Relaxed structures: Im-3m V(100) on Cmcm HfSi2(010)

8 cells of V(100) on 5 of HfSi2(010), with [011] along [10-2]; the film is strained by −3.1% and −3.4% in the plane and +3.4% along its normal. The learned potential PET-MAD placed the film on the substrate, for up to three pairs of terminations. DFT then relaxed up to 6 Å on each side of the interface, with the rest of the substrate held and the rest of the film rigid, and the same atoms of each slab alone.

The interface (Hf20Si40V64), relaxed in r2SCAN+rVV10:
124
Lattice="-7.2765 3.6495 0 -3.6382 -7.299 0 0 0 38.4" pbc="T T F"
Hf -8.189 -3.652 6.88
Hf -4.551 -3.652 6.88
Hf -8.189 -0.002 6.88
Hf -4.551 -0.002 6.88
Hf -0.913 -0.002 6.88
Si -6.37 -5.476 7.086
Si -2.732 -5.476 7.086
Si -6.37 -1.827 7.086
Si -2.732 -1.827 7.086
Si -6.37 1.823 7.086
Si -4.549 -5.478 8.873
Si -8.187 -1.828 8.873
Si -4.549 -1.828 8.873
Si -0.91 -1.828 8.873
Si -4.549 1.821 8.873
Hf -10.005 -3.652 9.716
Hf -6.367 -3.652 9.716
Hf -2.729 -3.652 9.716
Hf -6.367 -0.003 9.716
Hf -2.729 -0.003 9.716
Si -6.367 -5.474 11.788
Si -2.729 -5.474 11.788
Si -8.186 -3.649 11.79
Si -4.548 -3.65 11.79
Si -6.367 -1.825 11.788
Si -2.729 -1.825 11.788
Si -8.186 0 11.79
Si -4.548 0 11.79
Si -0.91 0 11.79
Si -6.367 1.825 11.788
Hf -4.548 -5.474 13.89
Hf -8.186 -1.825 13.89
Hf -4.548 -1.825 13.89
Hf -0.91 -1.825 13.89
Hf -4.548 1.825 13.89
Si -2.731 -3.656 14.616
Si -6.367 0 14.62
Si -2.726 0.007 14.616
Si -6.367 -3.653 14.652
Si -10.004 -3.646 14.652
Si -4.541 -3.66 16.191
Si -8.186 -3.649 16.206
Si -8.183 0 16.177
Si -4.551 0 16.177
Si -0.917 0.011 16.191
Hf -2.729 -1.825 16.815
Hf -6.366 -1.822 16.947
Hf -6.367 1.822 16.946
Hf -6.365 -5.468 16.96
Hf -10.007 -1.832 16.959
Si -10.149 -3.707 19.021
Si -6.221 -3.594 19.02
Si -2.667 -3.586 18.983
Si -4.487 -1.887 18.987
Si -0.968 -1.764 18.986
Si -8.238 -1.671 19.024
Si -2.789 -0.064 18.985
Si -4.497 1.67 19.024
Si -4.543 -5.475 19.348
Si -6.367 0.001 19.338
V -6.59 -4.995 20.929
V -4.092 -3.456 20.913
V -9.774 -2.314 20.936
V -6.833 -2.045 20.928
V -4.352 -0.458 20.911
V -1.359 -0.196 20.912
V -8.38 0.456 20.91
V -5.893 2.044 20.934
V -4.546 -5.475 22.425
V -2.727 -1.826 22.435
V -6.365 -0.003 22.434
V -8.182 -3.652 22.484
V -5.466 -2.723 22.624
V -9.101 -0.928 22.623
V -3.627 0.926 22.622
V -7.263 2.718 22.626
V -6.373 -4.609 24.12
V -3.688 -3.614 24.109
V -9.991 -2.695 24.119
V -7.226 -1.838 24.126
V -4.504 -0.859 24.113
V -1.762 -0.04 24.108
V -8.222 0.854 24.114
V -5.499 1.832 24.125
V -4.543 -5.477 25.629
V -8.182 -3.652 25.622
V -5.455 -2.734 25.602
V -2.724 -1.827 25.634
V -9.098 -0.918 25.6
V -6.362 -0.003 25.633
V -3.627 0.913 25.599
V -7.27 2.729 25.601
V -6.363 -4.564 27.129
V -3.634 -3.652 27.129
V -10.001 -2.739 27.129
V -7.273 -1.827 27.129
V -4.544 -0.915 27.129
V -1.815 -0.002 27.129
V -8.182 0.91 27.129
V -5.454 1.822 27.129
V -4.546 -5.477 28.697
V -8.184 -3.652 28.697
V -5.456 -2.74 28.697
V -2.727 -1.827 28.697
V -9.094 -0.915 28.697
V -6.365 -0.003 28.697
V -3.636 0.91 28.697
V -7.275 2.734 28.697
V -6.366 -4.567 30.227
V -3.637 -3.655 30.227
V -10.004 -2.742 30.227
V -7.275 -1.83 30.227
V -4.547 -0.917 30.227
V -1.818 -0.005 30.227
V -8.185 0.907 30.227
V -5.456 1.82 30.227
V -4.551 -5.481 31.639
V -8.189 -3.656 31.639
V -5.461 -2.744 31.639
V -2.732 -1.831 31.639
V -9.099 -0.919 31.639
V -6.37 -0.007 31.639
V -3.642 0.906 31.639
V -7.28 2.731 31.639

The strained slab of Im-3m V(100) alone (V64), relaxed in r2SCAN+rVV10:
64
Lattice="-7.2765 3.6495 0 -3.6382 -7.299 0 0 0 24" pbc="T T F"
V -6.367 -4.571 6.773
V -3.638 -3.658 6.773
V -10.005 -2.746 6.773
V -7.276 -1.834 6.773
V -4.548 -0.921 6.773
V -1.819 -0.009 6.773
V -8.186 0.903 6.773
V -5.457 1.816 6.773
V -4.543 -5.481 8.173
V -8.181 -3.656 8.173
V -5.452 -2.744 8.173
V -2.723 -1.831 8.173
V -9.09 -0.919 8.173
V -6.362 -0.006 8.173
V -3.633 0.906 8.173
V -7.271 2.731 8.173
V -6.359 -4.567 9.704
V -3.631 -3.655 9.704
V -9.998 -2.743 9.704
V -7.269 -1.83 9.704
V -4.54 -0.918 9.704
V -1.812 -0.005 9.704
V -8.179 0.907 9.704
V -5.45 1.819 9.704
V -4.538 -5.479 11.273
V -8.176 -3.654 11.273
V -5.448 -2.742 11.273
V -2.719 -1.829 11.273
V -9.086 -0.917 11.273
V -6.357 -0.005 11.273
V -3.629 0.908 11.273
V -7.267 2.732 11.273
V -6.357 -4.566 12.749
V -3.628 -3.654 12.749
V -9.995 -2.742 12.749
V -7.266 -1.829 12.749
V -4.537 -0.917 12.749
V -1.809 -0.005 12.749
V -8.176 0.908 12.749
V -5.447 1.82 12.749
V -4.54 -5.479 14.316
V -8.178 -3.654 14.316
V -5.449 -2.742 14.316
V -2.72 -1.83 14.316
V -9.087 -0.917 14.316
V -6.359 -0.005 14.316
V -3.63 0.908 14.316
V -7.268 2.732 14.316
V -6.359 -4.569 15.847
V -3.631 -3.657 15.847
V -9.997 -2.744 15.847
V -7.269 -1.832 15.847
V -4.54 -0.92 15.847
V -1.811 -0.007 15.847
V -8.178 0.905 15.847
V -5.45 1.817 15.847
V -4.545 -5.483 17.259
V -8.183 -3.658 17.259
V -5.454 -2.746 17.259
V -2.725 -1.833 17.259
V -9.092 -0.921 17.259
V -6.364 -0.009 17.259
V -3.635 0.904 17.259
V -7.273 2.728 17.259

The interface (Hf20Si40V64), relaxed in r2SCAN+rVV10:
124
Lattice="-7.2765 3.6495 0 -3.6382 -7.299 0 0 0 40.32" pbc="T T F"
Si -4.549 -5.474 7.408
Si -8.187 -1.825 7.408
Si -4.549 -1.825 7.408
Si -0.911 -1.825 7.408
Si -4.549 1.825 7.408
Hf -10.008 -3.65 8.111
Hf -6.369 -3.65 8.111
Hf -2.731 -3.65 8.111
Hf -6.369 0 8.111
Hf -2.731 0 8.111
Si -6.368 -5.472 10.179
Si -2.73 -5.472 10.179
Si -8.19 -3.647 10.184
Si -4.551 -3.647 10.184
Si -6.368 -1.822 10.179
Si -2.73 -1.822 10.179
Si -8.19 0.003 10.184
Si -4.551 0.003 10.184
Si -0.913 0.003 10.184
Si -6.368 1.827 10.179
Hf -4.548 -5.474 12.294
Hf -8.186 -1.825 12.294
Hf -4.548 -1.825 12.294
Hf -0.91 -1.825 12.294
Hf -4.548 1.825 12.294
Si -10.005 -3.649 13.053
Si -6.367 -3.649 13.053
Si -2.729 -3.65 13.053
Si -6.367 0 13.053
Si -2.729 0 13.053
Si -8.186 -3.649 14.605
Si -4.548 -3.65 14.605
Si -8.186 0 14.605
Si -4.548 0 14.605
Si -0.91 0 14.605
Hf -6.367 -5.474 15.363
Hf -2.729 -5.474 15.363
Hf -6.367 -1.825 15.363
Hf -2.729 -1.825 15.363
Hf -6.367 1.825 15.363
Si -4.541 -5.477 17.485
Si -9.994 -3.651 17.477
Si -6.371 -3.656 17.484
Si -2.725 -3.643 17.484
Si -8.186 -1.824 17.492
Si -4.554 -1.821 17.485
Si -0.908 -1.812 17.48
Si -6.378 0.002 17.477
Si -2.729 0 17.489
Si -4.55 1.813 17.48
Hf -8.196 -3.682 19.568
Hf -4.548 -3.649 19.572
Hf -8.175 0.034 19.568
Hf -4.582 0.011 19.57
Hf -0.875 -0.009 19.569
Si -2.772 -5.497 20.416
Si -6.39 -5.429 20.411
Si -2.705 -1.868 20.41
Si -6.324 -1.8 20.416
Si -6.367 1.827 20.971
V -4.864 -5.588 22.233
V -2.619 -3.964 22.236
V -9.335 -3.369 22.222
V -6.477 -3.332 22.236
V -4.232 -1.708 22.233
V -1.193 -1.146 22.222
V -7.036 -0.277 22.222
V -4.264 1.15 22.222
V -6.366 1.827 23.667
V -3.608 -6.405 23.917
V -7.3 -4.594 23.916
V -4.547 -3.648 23.883
V -1.794 -2.7 23.915
V -8.185 -1.822 23.885
V -5.486 -0.889 23.917
V -2.728 0.002 23.89
V -9.149 -3.625 25.387
V -0.927 -0.964 25.391
V -7.219 -0.018 25.387
V -4.526 0.97 25.391
V -5.411 -5.497 25.459
V -2.701 -4.513 25.456
V -6.391 -2.78 25.456
V -3.681 -1.796 25.459
V -3.64 -6.396 26.934
V -7.287 -4.553 26.932
V -1.804 -2.739 26.933
V -8.184 -1.821 26.949
V -5.45 -0.897 26.934
V -6.365 1.828 26.925
V -4.546 -3.646 26.961
V -2.726 0.003 26.952
V -5.456 -5.471 28.462
V -2.727 -4.559 28.462
V -9.094 -3.646 28.462
V -6.365 -2.734 28.462
V -3.637 -1.821 28.462
V -0.908 -0.909 28.462
V -7.275 0.003 28.462
V -4.546 0.916 28.462
V -3.639 -6.384 30.029
V -7.277 -4.559 30.029
V -4.548 -3.647 30.029
V -1.819 -2.734 30.029
V -8.186 -1.822 30.029
V -5.458 -0.909 30.029
V -2.729 0.003 30.029
V -6.367 1.828 30.029
V -5.458 -5.474 31.56
V -2.73 -4.561 31.56
V -9.097 -3.649 31.56
V -6.368 -2.736 31.56
V -3.639 -1.824 31.56
V -0.911 -0.912 31.56
V -7.277 0.001 31.56
V -4.549 0.913 31.56
V -3.644 -6.388 32.972
V -7.282 -4.563 32.972
V -4.553 -3.65 32.972
V -1.825 -2.738 32.972
V -8.191 -1.826 32.972
V -5.463 -0.913 32.972
V -2.734 -0.001 32.972
V -6.372 1.824 32.972

The interface (Hf20Si40V64), relaxed in r2SCAN+rVV10:
124
Lattice="-7.2765 3.6495 0 -3.6382 -7.299 0 0 0 38.4" pbc="T T F"
Si -6.371 -5.476 6.71
Si -2.732 -5.476 6.71
Si -8.186 -3.646 6.719
Si -4.547 -3.646 6.719
Si -6.371 -1.827 6.71
Si -2.732 -1.827 6.71
Si -8.186 0.003 6.719
Si -4.547 0.003 6.719
Si -0.909 0.003 6.719
Si -6.371 1.823 6.71
Hf -4.549 -5.476 8.865
Hf -8.187 -1.827 8.865
Hf -4.549 -1.827 8.865
Hf -0.911 -1.827 8.865
Hf -4.549 1.823 8.865
Si -10.006 -3.651 9.524
Si -6.367 -3.651 9.524
Si -2.729 -3.651 9.524
Si -6.367 -0.002 9.524
Si -2.729 -0.002 9.524
Si -8.186 -3.649 11.102
Si -4.548 -3.65 11.102
Si -8.186 0 11.102
Si -4.548 0 11.102
Si -0.91 0 11.102
Hf -6.367 -5.474 11.861
Hf -2.729 -5.474 11.861
Hf -6.367 -1.825 11.861
Hf -2.729 -1.825 11.861
Hf -6.367 1.825 11.861
Si -4.548 -5.474 13.963
Si -10.005 -3.649 13.961
Si -6.367 -3.649 13.961
Si -2.729 -3.65 13.961
Si -8.186 -1.825 13.963
Si -4.548 -1.825 13.963
Si -0.91 -1.825 13.963
Si -6.367 0 13.961
Si -2.729 0 13.961
Si -4.548 1.825 13.963
Hf -4.563 -3.666 16.035
Hf -4.531 0.018 16.035
Hf -8.159 -3.619 16.068
Hf -8.185 0.001 16.073
Hf -0.935 -0.03 16.068
Si -2.774 -5.478 16.849
Si -6.366 -5.474 16.864
Si -6.319 1.83 16.85
Si -2.833 -1.865 16.98
Si -6.261 -1.783 16.979
Si -8.201 -1.752 18.391
Si -8.168 1.754 18.393
Si -4.603 -5.457 18.459
Si -4.49 1.81 18.461
Hf -2.819 -3.681 19.015
Hf -10.003 -3.648 18.987
Hf -6.426 -3.549 19.007
Hf -2.665 -0.097 19.007
Hf -6.274 0.032 19.016
Si -4.544 -1.822 19.996
V -4.563 -6.204 20.934
V -8.162 -4.736 20.935
V -8.892 -1.793 20.894
V -7.47 1.799 20.896
V -5.096 -3.827 21.331
V -3.989 0.184 21.331
V -2.546 -2.367 21.36
V -6.538 -1.278 21.364
V -9.997 -3.645 22.353
V -6.359 -5.47 22.711
V -3.457 -4.553 22.654
V -7.27 -2.905 22.668
V -1.81 -0.736 22.665
V -8.178 0.005 22.707
V -5.622 0.911 22.657
V -4.54 -1.821 22.763
V -4.505 -6.415 24.151
V -8.21 -4.523 24.153
V -9.12 -1.849 24.16
V -7.233 1.86 24.16
V -5.407 -3.673 24.253
V -2.691 -2.695 24.256
V -6.384 -0.944 24.258
V -3.668 0.034 24.253
V -6.358 -5.468 25.718
V -3.612 -4.568 25.748
V -9.997 -3.643 25.684
V -7.279 -2.749 25.748
V -4.538 -1.818 25.745
V -1.799 -0.887 25.747
V -8.177 0.006 25.722
V -5.466 0.931 25.749
V -4.542 -6.38 27.24
V -8.18 -4.555 27.24
V -5.452 -3.643 27.24
V -2.723 -2.73 27.24
V -9.09 -1.818 27.24
V -6.361 -0.906 27.24
V -3.632 0.007 27.24
V -7.271 1.832 27.24
V -6.363 -5.468 28.807
V -3.635 -4.556 28.807
V -10.002 -3.643 28.807
V -7.273 -2.731 28.807
V -4.544 -1.818 28.807
V -1.815 -0.906 28.807
V -8.182 0.006 28.807
V -5.454 0.919 28.807
V -4.545 -6.383 30.337
V -8.183 -4.558 30.337
V -5.454 -3.646 30.337
V -2.726 -2.733 30.337
V -9.092 -1.821 30.337
V -6.364 -0.908 30.337
V -3.635 0.004 30.337
V -7.273 1.829 30.337
V -6.368 -5.472 31.75
V -3.64 -4.559 31.75
V -10.007 -3.647 31.75
V -7.278 -2.735 31.75
V -4.549 -1.822 31.75
V -1.821 -0.91 31.75
V -8.187 0.003 31.75
V -5.459 0.915 31.75
